Relaxed surfaces of Cs2PbTe2 (Ibam)

Miller indices refer to the conventional cell with roughly a = 8.3 Å, b = 15.8 Å, c = 7.9 Å. A slab's termination, or an adsorbate's site, needn't be the most stable one. Unless it was free, the lattice is the bulk crystal's, which may come from another functional.

A (010) slab (8 Cs, 4 Pb and 8 Te atoms), relaxed in r2SCAN:
20
Lattice="7.8748 0 0 0 8.306 0 0 0 28.8046" pbc="T T F"
Cs 3.937 1.497 8.26
Cs 0 6.809 8.26
Te 0 2.392 8.726
Te 3.937 5.914 8.726
Pb 1.969 4.153 10.467
Pb 5.906 4.153 10.467
Te 3.937 2.39 12.199
Te 0 5.916 12.199
Cs 0 1.456 12.74
Cs 3.937 6.85 12.74
Cs 3.937 2.697 16.065
Cs 0 5.609 16.065
Te 0 1.763 16.606
Te 3.937 6.543 16.606
Pb 1.969 0 18.337
Pb 5.906 0 18.337
Te 3.937 1.761 20.079
Te 0 6.545 20.079
Cs 0 2.656 20.545
Cs 3.937 5.65 20.545

A (101) slab (12 Cs, 6 Pb and 12 Te atoms), relaxed in r2SCAN:
30
Lattice="9.7408 0 0 -3.0165 9.262 0 0 0 31.5372" pbc="T T F"
Pb 2.737 3.766 8.398
Cs 2.414 7.726 8.45
Te 2.573 0.903 8.76
Cs 8.68 2.3 9.073
Te 5.517 4.68 9.234
Te 1.191 4.808 10.888
Cs -1.769 7.324 10.97
Pb 4.145 5.858 11.649
Te 4.33 8.96 11.566
Cs 4.215 1.988 12.013
Cs -0.716 2.881 13.792
Te 5.894 5.112 14.273
Pb 5.956 8.192 14.29
Te 2.193 0.049 14.71
Cs 2.079 6.799 14.72
Cs 4.646 2.463 16.817
Te 4.532 9.213 16.827
Pb 0.768 1.07 17.248
Te 0.83 4.15 17.264
Cs 7.441 6.381 17.745
Cs 2.51 7.274 19.524
Pb 2.579 3.404 19.888
Te 2.395 0.302 19.971
Cs 8.493 1.938 20.567
Te 5.534 4.454 20.649
Te 1.207 4.582 22.303
Cs -1.956 6.962 22.464
Te 4.151 8.359 22.777
Cs 4.31 1.536 23.087
Pb 3.988 5.496 23.139

A (110) slab (8 Cs, 4 Pb and 8 Te atoms), relaxed in r2SCAN:
20
Lattice="7.8748 0 0 3.9374 8.9096 0 0 0 30.6393" pbc="T T F"
Cs 7.875 1.07 8.514
Te 3.937 0.875 9.464
Cs 7.875 5.942 10.412
Te 3.937 6.894 10.773
Pb 1.989 0.195 11.804
Pb 5.886 0.195 11.804
Te 7.875 2.645 12.219
Cs 3.937 3.57 12.768
Te 7.875 8.106 14.103
Cs 3.937 8.208 15.091
Cs 7.875 4.573 15.549
Te 3.937 4.675 16.536
Cs 3.937 0.301 17.871
Te 7.875 1.227 18.42
Pb 1.989 3.677 18.836
Pb 5.886 3.677 18.836
Te 7.875 5.887 19.866
Cs 3.937 6.84 20.227
Te 3.937 2.997 21.175
Cs 7.875 2.802 22.126

A (211) slab (12 Cs, 6 Pb and 12 Te atoms), relaxed in r2SCAN with the first 10 atoms held:
30
Lattice="9.7408 0 0 0.1667 14.7946 0 0 0 25.7364" pbc="T T F"
Te 5.342 5.782 11.768
Pb 2.387 4.689 11.974
Cs 0.849 12.816 12.14
Cs 7.767 8.894 12.839
Te 4.098 10.806 12.761
Cs 8.34 3.609 12.898
Te 2.268 1.696 12.975
Cs 5.683 14.481 13.597
Pb 3.979 7.814 13.763
Te 1.024 6.721 13.969
Pb 9.187 13.146 8.19
Te 2.24 14.082 8.741
Cs 7.781 6.826 8.84
Te 1.078 4.669 9.226
Cs 4.5 2.351 9.473
Te 8.939 10.439 9.489
Cs 5.445 12.074 9.461
Pb 0.651 1.587 10.173
Te 7.598 0.15 10.285
Cs 2.305 8.33 10.254
Cs 4.062 4.173 15.483
Te 8.509 12.353 15.451
Pb 5.715 10.916 15.564
Te 7.168 2.064 16.248
Cs 0.922 0.429 16.275
Cs 1.867 10.152 16.263
Te 5.288 7.834 16.51
Cs 8.326 5.677 16.896
Te 4.292 13.216 16.996
Pb 7.087 14.151 17.546
